Relaxed crystal structures

Y24Al7MoO48 (P1), relaxed in r2SCAN:
{"group": "P1", "cell": {"a": 10.341, "b": 11.058, "c": 10.355, "alpha": 89.98, "beta": 117.4, "gamma": 89.85}, "sites": [["Y", "1a", 0.75, 0.3968, 0.25], ["Y", "1a", 0.0017, 0.6025, 0.4993], ["Y", "1a", 0.3258, 0.1072, 0.6283], ["Y", "1a", 0.8803, 0.8898, 0.5757], ["Y", "1a", 0.1357, 0.105, 0.831], ["Y", "1a", 0.0759, 0.8953, 0.3808], ["Y", "1a", 0.5015, 0.8965, 0.4983], ["Y", "1a", 0.7506, 0.1022, 0.7469], ["Y", "1a", 0.0737, 0.6043, 0.8798], ["Y", "1a", 0.6341, 0.395, 0.8227], ["Y", "1a", 0.8818, 0.6055, 0.0735], ["Y", "1a", 0.8261, 0.3895, 0.6253], ["Y", "1a", 0.2563, 0.3998, 0.7542], ["Y", "1a", 0.5023, 0.6036, 0.0004], ["Y", "1a", 0.8164, 0.1025, 0.1183], ["Y", "1a", 0.3835, 0.8934, 0.0751], ["Y", "1a", 0.6313, 0.1084, 0.3232], ["Y", "1a", 0.5722, 0.8925, 0.8781], ["Y", "1a", 0.0009, 0.8955, -0.0003], ["Y", "1a", 0.2498, 0.103, 0.2509], ["Y", "1a", 0.5755, 0.6057, 0.381], ["Y", "1a", 0.1379, 0.4009, 0.3204], ["Y", "1a", 0.3829, 0.6075, 0.5744], ["Y", "1a", 0.3268, 0.3933, 0.1307], ["Mo", "1a", 0.9903, 0.1779, 0.4588], ["Al", "1a", 0.208, 0.8065, 0.7088], ["Al", "1a", 0.7098, 0.6925, 0.7091], ["Al", "1a", 0.9604, 0.3052, 0.9578], ["Al", "1a", 0.4607, 0.1942, 0.9576], ["Al", "1a", 0.711, 0.8052, 0.208], ["Al", "1a", 0.2107, 0.6948, 0.2086], ["Al", "1a", 0.4613, 0.3063, 0.4584], ["O", "1a", 0.1447, 0.2185, 0.6488], ["O", "1a", 0.8738, 0.7847, 0.3721], ["O", "1a", 0.8817, 0.0328, 0.3878], ["O", "1a", 0.1408, 0.956, 0.6452], ["O", "1a", 0.9495, 0.2667, 0.2869], ["O", "1a", 0.0513, 0.7365, 0.7035], ["O", "1a", 0.7885, 0.2645, 0.4408], ["O", "1a", 0.2047, 0.7393, 0.5515], ["O", "1a", 0.945, 0.9832, 0.7832], ["O", "1a", 0.0295, 0.0161, 0.1903], ["O", "1a", 0.286, 0.9813, 0.441], ["O", "1a", 0.6946, 0.015, 0.532], ["O", "1a", 0.8734, 0.7125, 0.8719], ["O", "1a", 0.6245, 0.2862, 0.6214], ["O", "1a", 0.6471, 0.544, 0.6458], ["O", "1a", 0.8987, 0.4548, 0.8981], ["O", "1a", 0.7043, 0.7602, 0.551], ["O", "1a", 0.8016, 0.2364, 0.9499], ["O", "1a", 0.5515, 0.761, 0.7027], ["O", "1a", 0.9551, 0.2371, 0.7998], ["O", "1a", 0.6948, 0.4839, 0.0321], ["O", "1a", 0.7852, 0.5171, 0.4426], ["O", "1a", 0.0349, 0.4829, 0.6929], ["O", "1a", 0.4463, 0.5182, 0.7833], ["O", "1a", 0.6241, 0.2118, 0.1208], ["O", "1a", 0.3722, 0.7876, 0.8714], ["O", "1a", 0.3964, 0.0453, 0.8955], ["O", "1a", 0.6458, 0.9529, 0.1398], ["O", "1a", 0.459, 0.2633, 0.8024], ["O", "1a", 0.5528, 0.7382, 0.2038], ["O", "1a", 0.3055, 0.2628, 0.9571], ["O", "1a", 0.7043, 0.7368, 0.0496], ["O", "1a", 0.4448, 0.9846, 0.282], ["O", "1a", 0.5338, 0.0148, 0.6915], ["O", "1a", 0.7817, 0.9817, 0.9385], ["O", "1a", 0.1944, 0.0142, 0.0359], ["O", "1a", 0.374, 0.7132, 0.372], ["O", "1a", 0.1241, 0.2869, 0.1213], ["O", "1a", 0.1487, 0.5451, 0.1483], ["O", "1a", 0.3979, 0.4555, 0.3953], ["O", "1a", 0.2047, 0.7611, 0.0498], ["O", "1a", 0.3026, 0.2407, 0.4532], ["O", "1a", 0.0523, 0.7625, 0.2031], ["O", "1a", 0.4517, 0.2379, 0.2992], ["O", "1a", 0.196, 0.4837, 0.5324], ["O", "1a", 0.2848, 0.5172, 0.9441], ["O", "1a", 0.5342, 0.4849, 0.193], ["O", "1a", 0.9461, 0.5157, 0.2826]]}

Y24AgAl7O48 (Cm), relaxed in r2SCAN:
{"group": "Cm", "cell": {"a": 10.78, "b": 17.644, "c": 11.059, "beta": 90.37}, "sites": [["Ag", "2a", 0, 0, 0], ["Y", "2a", 0.0225, 0, 0.5854], ["Y", "2a", 0.2783, 0, 0.7879], ["Y", "2a", 0.523, 0, 0.5842], ["Y", "2a", 0.7704, 0, 0.7916], ["Y", "4b", 0.001, 0.1543, 0.7915], ["Y", "4b", 0.0016, 0.3459, 0.7936], ["Y", "4b", 0.0217, 0.2491, 0.0849], ["Y", "4b", 0.2447, 0.4038, 0.0843], ["Y", "4b", 0.2499, 0.1535, 0.5812], ["Y", "4b", 0.2502, 0.3464, 0.5825], ["Y", "4b", 0.2542, 0.0974, 0.0805], ["Y", "4b", 0.272, 0.2499, 0.2911], ["Y", "4b", 0.4993, 0.0965, 0.2951], ["Y", "4b", 0.4989, 0.4025, 0.2948], ["Al", "2a", 0.2289, 0, 0.3803], ["Al", "2a", 0.4819, 0, 0.9937], ["Al", "2a", 0.7299, 0, 0.3833], ["Al", "4b", 0.2318, 0.2495, 0.8826], ["Al", "4b", 0.4816, 0.2501, 0.4942], ["O", "2a", 0.1614, 0, 0.2313], ["O", "2a", 0.185, 0, 0.9678], ["O", "2a", 0.3921, 0, 0.3997], ["O", "2a", 0.4172, 0, 0.1422], ["O", "2a", 0.6443, 0, 0.9767], ["O", "2a", 0.6591, 0, 0.2373], ["O", "2a", 0.8913, 0, 0.1564], ["O", "2a", 0.8934, 0, 0.4014], ["O", "4b", 0.1339, 0.3296, 0.2055], ["O", "4b", 0.1355, 0.1692, 0.2032], ["O", "4b", 0.1363, 0.0804, 0.703], ["O", "4b", 0.1358, 0.4195, 0.7033], ["O", "4b", 0.1445, 0.25, 0.4747], ["O", "4b", 0.1487, 0.0765, 0.4493], ["O", "4b", 0.149, 0.1726, 0.9486], ["O", "4b", 0.1485, 0.3247, 0.9509], ["O", "4b", 0.1492, 0.4234, 0.4513], ["O", "4b", 0.17, 0.2497, 0.7327], ["O", "4b", 0.381, 0.4175, 0.9235], ["O", "4b", 0.3842, 0.3304, 0.1723], ["O", "4b", 0.3863, 0.1708, 0.1733], ["O", "4b", 0.386, 0.4201, 0.6726], ["O", "4b", 0.3873, 0.0811, 0.6697], ["O", "4b", 0.395, 0.2501, 0.901], ["O", "4b", 0.3989, 0.1737, 0.427], ["O", "4b", 0.3992, 0.3265, 0.4264], ["O", "4b", 0.4068, 0.078, 0.9246], ["O", "4b", 0.4205, 0.2514, 0.6434]]}

Y24Al7RuO48 (P1), relaxed in r2SCAN:
{"group": "P1", "cell": {"a": 10.342, "b": 11.046, "c": 10.345, "alpha": 89.72, "beta": 117.4, "gamma": 89.7}, "sites": [["Y", "1a", 0.75, 0.3968, 0.25], ["Y", "1a", -0.003, 0.6073, 0.4953], ["Y", "1a", 0.3286, 0.1141, 0.6292], ["Y", "1a", 0.874, 0.8942, 0.5704], ["Y", "1a", 0.1314, 0.1129, 0.8261], ["Y", "1a", 0.0711, 0.8953, 0.3714], ["Y", "1a", 0.4969, 0.9013, 0.4951], ["Y", "1a", 0.7484, 0.1076, 0.7442], ["Y", "1a", 0.0701, 0.6107, 0.8764], ["Y", "1a", 0.6315, 0.4006, 0.8198], ["Y", "1a", 0.8792, 0.6075, 0.0703], ["Y", "1a", 0.8249, 0.393, 0.6236], ["Y", "1a", 0.2537, 0.4076, 0.7517], ["Y", "1a", 0.5004, 0.6067, -0.0009], ["Y", "1a", 0.8173, 0.1097, 0.1204], ["Y", "1a", 0.3797, 0.8977, 0.0709], ["Y", "1a", 0.6265, 0.113, 0.3183], ["Y", "1a", 0.571, 0.8974, 0.8766], ["Y", "1a", -0.0024, 0.9007, -0.0054], ["Y", "1a", 0.2465, 0.1077, 0.2463], ["Y", "1a", 0.5717, 0.608, 0.3781], ["Y", "1a", 0.1298, 0.3969, 0.323], ["Y", "1a", 0.3786, 0.6126, 0.57], ["Y", "1a", 0.3217, 0.3998, 0.1291], ["Ru", "1a", 0.9876, 0.1638, 0.4707], ["Al", "1a", 0.2018, 0.8159, 0.7018], ["Al", "1a", 0.7056, 0.6971, 0.7055], ["Al", "1a", 0.9576, 0.3106, 0.9564], ["Al", "1a", 0.4562, 0.2002, 0.9538], ["Al", "1a", 0.7048, 0.8085, 0.203], ["Al", "1a", 0.207, 0.6973, 0.2042], ["Al", "1a", 0.4587, 0.3108, 0.4556], ["O", "1a", 0.1439, 0.231, 0.6409], ["O", "1a", 0.8686, 0.7893, 0.3672], ["O", "1a", 0.8683, 0.0355, 0.3595], ["O", "1a", 0.1272, 0.9674, 0.6305], ["O", "1a", 0.9465, 0.2626, 0.2904], ["O", "1a", 0.0472, 0.7448, 0.6989], ["O", "1a", 0.7879, 0.264, 0.4437], ["O", "1a", 0.2, 0.7468, 0.5467], ["O", "1a", 0.9419, 0.9886, 0.7783], ["O", "1a", 0.0297, 0.0194, 0.186], ["O", "1a", 0.2798, 0.9886, 0.4404], ["O", "1a", 0.6903, 0.019, 0.5277], ["O", "1a", 0.8691, 0.7177, 0.868], ["O", "1a", 0.6218, 0.2908, 0.6191], ["O", "1a", 0.6433, 0.5488, 0.6428], ["O", "1a", 0.8956, 0.4604, 0.8953], ["O", "1a", 0.6997, 0.7643, 0.5465], ["O", "1a", 0.7988, 0.2423, 0.9471], ["O", "1a", 0.5474, 0.7665, 0.6988], ["O", "1a", 0.9535, 0.2431, 0.7989], ["O", "1a", 0.6923, 0.4865, 0.0303], ["O", "1a", 0.782, 0.5195, 0.4397], ["O", "1a", 0.0316, 0.4901, 0.6905], ["O", "1a", 0.4438, 0.5247, 0.7808], ["O", "1a", 0.6193, 0.2152, 0.117], ["O", "1a", 0.3656, 0.7971, 0.8646], ["O", "1a", 0.3881, 0.0533, 0.8851], ["O", "1a", 0.6317, 0.9538, 0.1292], ["O", "1a", 0.4564, 0.2699, 0.7993], ["O", "1a", 0.5481, 0.7402, 0.1999], ["O", "1a", 0.301, 0.2693, 0.9536], ["O", "1a", 0.7008, 0.7397, 0.0462], ["O", "1a", 0.4399, 0.9888, 0.2787], ["O", "1a", 0.5324, 0.0204, 0.6884], ["O", "1a", 0.7796, 0.9874, 0.9367], ["O", "1a", 0.1912, 0.0202, 0.0301], ["O", "1a", 0.3694, 0.7184, 0.3678], ["O", "1a", 0.1205, 0.291, 0.1204], ["O", "1a", 0.145, 0.5484, 0.1438], ["O", "1a", 0.3954, 0.4602, 0.3932], ["O", "1a", 0.2005, 0.766, 0.0459], ["O", "1a", 0.3007, 0.2438, 0.451], ["O", "1a", 0.0477, 0.7643, 0.1983], ["O", "1a", 0.4487, 0.2427, 0.2964], ["O", "1a", 0.193, 0.4913, 0.5298], ["O", "1a", 0.2819, 0.524, 0.942], ["O", "1a", 0.5315, 0.4869, 0.1911], ["O", "1a", 0.9418, 0.5174, 0.2805]]}

Y24AgAl7O48 (Cm), no spin, relaxed in r2SCAN:
{"group": "Cm", "cell": {"a": 10.749, "b": 17.688, "c": 11.045, "beta": 90.77}, "sites": [["Ag", "2a", 0, 0, 0], ["Y", "2a", 0.0103, 0, 0.5447], ["Y", "2a", 0.267, 0, 0.7433], ["Y", "2a", 0.5148, 0, 0.5459], ["Y", "2a", 0.7662, 0, 0.7569], ["Y", "4b", 0.0103, 0.249, 0.0437], ["Y", "4b", 0.2353, 0.4026, 0.0399], ["Y", "4b", 0.2383, 0.1538, 0.5397], ["Y", "4b", 0.2392, 0.3461, 0.5448], ["Y", "4b", 0.2437, 0.0984, 0.0359], ["Y", "4b", 0.2598, 0.249, 0.2502], ["Y", "4b", 0.4845, 0.4003, 0.2578], ["Y", "4b", 0.4888, 0.0966, 0.2539], ["Y", "4b", 0.4903, 0.1548, 0.7512], ["Y", "4b", 0.4906, 0.3487, 0.7573], ["Al", "2a", 0.2152, 0, 0.3351], ["Al", "2a", 0.4699, 0, 0.9512], ["Al", "2a", 0.7175, 0, 0.3441], ["Al", "4b", 0.2219, 0.2506, 0.8407], ["Al", "4b", 0.4697, 0.2492, 0.4546], ["O", "2a", 0.1391, 0, 0.1824], ["O", "2a", 0.1626, 0, 0.9189], ["O", "2a", 0.3782, 0, 0.3528], ["O", "2a", 0.4012, 0, 0.0979], ["O", "2a", 0.633, 0, 0.9365], ["O", "2a", 0.6436, 0, 0.199], ["O", "2a", 0.8695, 0, 0.1194], ["O", "2a", 0.8816, 0, 0.3625], ["O", "4b", 0.1228, 0.3292, 0.1637], ["O", "4b", 0.1238, 0.1679, 0.1619], ["O", "4b", 0.1258, 0.0807, 0.6597], ["O", "4b", 0.1266, 0.4198, 0.6661], ["O", "4b", 0.1325, 0.25, 0.4334], ["O", "4b", 0.1371, 0.0762, 0.4049], ["O", "4b", 0.137, 0.3248, 0.9089], ["O", "4b", 0.1378, 0.4234, 0.4126], ["O", "4b", 0.1408, 0.174, 0.9077], ["O", "4b", 0.1598, 0.2507, 0.6909], ["O", "4b", 0.3725, 0.3291, 0.1332], ["O", "4b", 0.3748, 0.1706, 0.1308], ["O", "4b", 0.3755, 0.4205, 0.6343], ["O", "4b", 0.377, 0.0809, 0.6266], ["O", "4b", 0.3823, 0.4187, 0.8906], ["O", "4b", 0.3852, 0.2501, 0.8605], ["O", "4b", 0.3872, 0.1735, 0.3851], ["O", "4b", 0.3867, 0.3259, 0.388], ["O", "4b", 0.393, 0.0775, 0.8816], ["O", "4b", 0.408, 0.2497, 0.6031]]}
